Relaxed surfaces of Ba2NiMoO6 (Fm-3m)

Miller indices refer to the conventional cell with roughly a = 8.0 Å. A slab's termination, or an adsorbate's site, needn't be the most stable one. Unless it was free, the lattice is the bulk crystal's, which may come from another functional.

A (100) slab with H added as an adsorbate (Ba8HMo4Ni4O24, net moment 1 μB), relaxed in r2SCAN+U with the first 16 atoms held:
41
Lattice="5.7049 0 0 0 11.4098 0 0 0 23.8679" pbc="T T F"
O 2.843 2.855 6.732
O 2.851 8.56 6.732
Ba 5.702 2.854 6.901
Ba 5.698 8.559 6.901
Mo 2.848 2.853 8.539
Mo 2.847 8.559 8.54
O 1.424 1.505 8.619
O 4.269 1.507 8.619
O 1.421 4.2 8.62
O 4.267 4.201 8.62
O 1.428 7.211 8.62
O 4.274 7.212 8.62
O 1.425 9.905 8.62
O 4.27 9.907 8.621
Ni 5.7 0.001 8.878
Ni 5.7 5.706 8.878
O 2.855 2.859 10.525
O 2.847 8.536 10.518
Ba 2.848 5.705 10.563
Ba 2.856 11.396 10.583
Ba 0.01 2.858 10.744
O 5.68 5.698 10.837
Ba 5.701 8.545 10.796
O 5.661 0.068 10.871
Ni 2.772 2.898 12.49
Ni 2.891 8.536 12.483
O 1.424 7.003 12.74
O 1.458 9.941 12.739
O 4.192 10.091 12.714
O 1.597 1.289 12.751
O 1.344 4.318 12.763
O 4.222 4.385 12.764
Mo 5.689 5.712 12.836
O 4.29 7.064 12.755
Mo 0.111 11.302 12.842
O 4.355 1.641 12.956
H 4.929 2.268 13.416
Ba 2.837 5.705 14.478
Ba 2.906 11.34 14.486
O 5.681 0.012 14.634
O 5.681 5.699 14.647

A (100) slab with H added as an adsorbate (Ba8HMo4Ni4O24, net moment 1 μB), relaxed in r2SCAN+U with the first 16 atoms held:
41
Lattice="5.7049 0 0 0 11.4098 0 0 0 23.8679" pbc="T T F"
O 2.843 2.855 6.732
O 2.851 8.56 6.732
Ba 5.702 2.854 6.901
Ba 5.698 8.559 6.901
Mo 2.848 2.853 8.539
Mo 2.847 8.559 8.54
O 1.424 1.505 8.619
O 4.269 1.507 8.619
O 1.421 4.2 8.62
O 4.267 4.201 8.62
O 1.428 7.211 8.62
O 4.274 7.212 8.62
O 1.425 9.905 8.62
O 4.27 9.907 8.621
Ni 5.7 0.001 8.878
Ni 5.7 5.706 8.878
O 2.842 2.867 10.507
Ba 2.879 5.68 10.528
O 2.845 8.537 10.536
Ba 2.841 0.034 10.593
Ba 5.699 2.826 10.75
Ba 5.695 8.639 10.752
O 5.678 11.384 10.822
O 5.699 5.722 10.877
Ni 2.876 8.636 12.497
Ni 2.74 2.799 12.639
O 4.253 1.292 12.745
O 1.321 1.358 12.749
O 1.439 4.465 12.74
O 4.249 6.918 12.74
O 1.446 10.087 12.742
Mo 0.165 5.888 12.84
O 1.437 7.183 12.82
O 4.292 10.009 12.763
Mo 5.686 0.004 12.854
O 4.358 4.124 12.897
H 4.886 3.502 13.417
Ba 2.831 0.069 14.52
Ba 2.966 5.578 14.582
O 5.695 5.687 14.638
O 5.677 11.376 14.661

A (100) slab with H added as an adsorbate (Ba8HMo4Ni4O24, net moment 1 μB), relaxed in r2SCAN+U with the first 16 atoms held:
41
Lattice="5.7049 0 0 0 11.4098 0 0 0 23.8679" pbc="T T F"
O 2.843 2.855 6.732
O 2.851 8.56 6.732
Ba 5.702 2.854 6.901
Ba 5.698 8.559 6.901
Mo 2.848 2.853 8.539
Mo 2.847 8.559 8.54
O 1.424 1.505 8.619
O 4.269 1.507 8.619
O 1.421 4.2 8.62
O 4.267 4.201 8.62
O 1.428 7.211 8.62
O 4.274 7.212 8.62
O 1.425 9.905 8.62
O 4.27 9.907 8.621
Ni 5.7 0.001 8.878
Ni 5.7 5.706 8.878
O 2.847 2.873 10.538
Ba 2.881 5.719 10.526
O 2.855 8.546 10.504
Ba 2.839 11.397 10.591
O 5.666 0.031 10.823
Ba 5.694 2.819 10.754
Ba 5.689 8.623 10.75
O 0.012 5.644 10.876
Ni 2.749 2.779 12.516
Ni 2.861 8.604 12.609
O 4.292 6.884 12.704
O 4.311 10.036 12.741
O 1.391 10.107 12.71
O 4.197 1.31 12.774
O 1.332 1.387 12.773
O 1.463 4.42 12.78
Mo 0.179 5.862 12.847
O 1.443 7.157 12.793
Mo 5.669 11.388 12.853
O 4.292 4.087 13.004
H 4.857 3.439 13.448
Ba 2.816 11.302 14.512
Ba 2.99 5.812 14.587
O 0.012 5.707 14.655
O 5.677 11.407 14.661

A (100) slab with H added as an adsorbate (Ba8HMo4Ni4O24, net moment 1 μB), relaxed in r2SCAN+U with the first 16 atoms held:
41
Lattice="5.7049 0 0 0 11.4098 0 0 0 23.8679" pbc="T T F"
O 2.843 2.855 6.732
O 2.851 8.56 6.732
Ba 5.702 2.854 6.901
Ba 5.698 8.559 6.901
Mo 2.848 2.853 8.539
Mo 2.847 8.559 8.54
O 1.424 1.505 8.619
O 4.269 1.507 8.619
O 1.421 4.2 8.62
O 4.267 4.201 8.62
O 1.428 7.211 8.62
O 4.274 7.212 8.62
O 1.425 9.905 8.62
O 4.27 9.907 8.621
Ni 5.7 0.001 8.878
Ni 5.7 5.706 8.878
O 2.868 2.846 10.537
O 2.83 8.566 10.537
Ba 2.836 0.003 10.57
Ba 2.85 5.707 10.577
O 5.684 0.002 10.813
Ba 0.016 2.868 10.816
O 5.7 5.705 10.836
Ba 5.683 8.54 10.803
Ni 2.842 2.864 12.508
Ni 2.842 8.579 12.505
O 1.415 4.362 12.746
O 4.284 7.054 12.743
Mo 5.681 11.4 12.749
O 1.516 1.349 12.761
O 4.273 4.366 12.75
Mo 5.702 5.714 12.836
O 1.416 7.052 12.751
O 1.32 10.041 12.812
O 4.173 10.05 12.836
O 4.379 1.364 12.87
Ba 2.812 0.049 14.502
Ba 2.853 5.711 14.469
O 5.697 5.709 14.645
O 5.703 11.249 14.92
H 5.595 10.291 14.979

A (100) slab with H added as an adsorbate (Ba8HMo4Ni4O24, net moment 1 μB), relaxed in r2SCAN+U with the first 16 atoms held:
41
Lattice="5.7049 0 0 0 11.4098 0 0 0 23.8679" pbc="T T F"
O 2.843 2.855 6.732
O 2.851 8.56 6.732
Ba 5.702 2.854 6.901
Ba 5.698 8.559 6.901
Mo 2.848 2.853 8.539
Mo 2.847 8.559 8.54
O 1.424 1.505 8.619
O 4.269 1.507 8.619
O 1.421 4.2 8.62
O 4.267 4.201 8.62
O 1.428 7.211 8.62
O 4.274 7.212 8.62
O 1.425 9.905 8.62
O 4.27 9.907 8.621
Ni 5.7 0.001 8.878
Ni 5.7 5.706 8.878
O 2.856 2.847 10.526
O 2.847 8.581 10.518
Ba 2.845 0.002 10.563
Ba 2.855 5.72 10.581
Ba 0.006 2.846 10.746
O 5.68 0.007 10.837
Ba 5.701 8.573 10.795
O 5.667 5.639 10.871
Ni 2.767 2.81 12.494
Ni 2.89 8.582 12.481
O 4.19 7.023 12.707
O 1.458 7.178 12.739
O 1.428 10.113 12.738
O 4.222 1.315 12.766
O 1.341 1.388 12.764
O 1.599 4.423 12.755
Mo 0.109 5.819 12.839
O 4.293 10.047 12.755
Mo 5.684 11.401 12.837
O 4.354 4.064 12.96
H 4.926 3.439 13.428
Ba 2.902 5.778 14.486
Ba 2.829 11.408 14.478
O 5.68 5.701 14.631
O 5.684 11.408 14.648
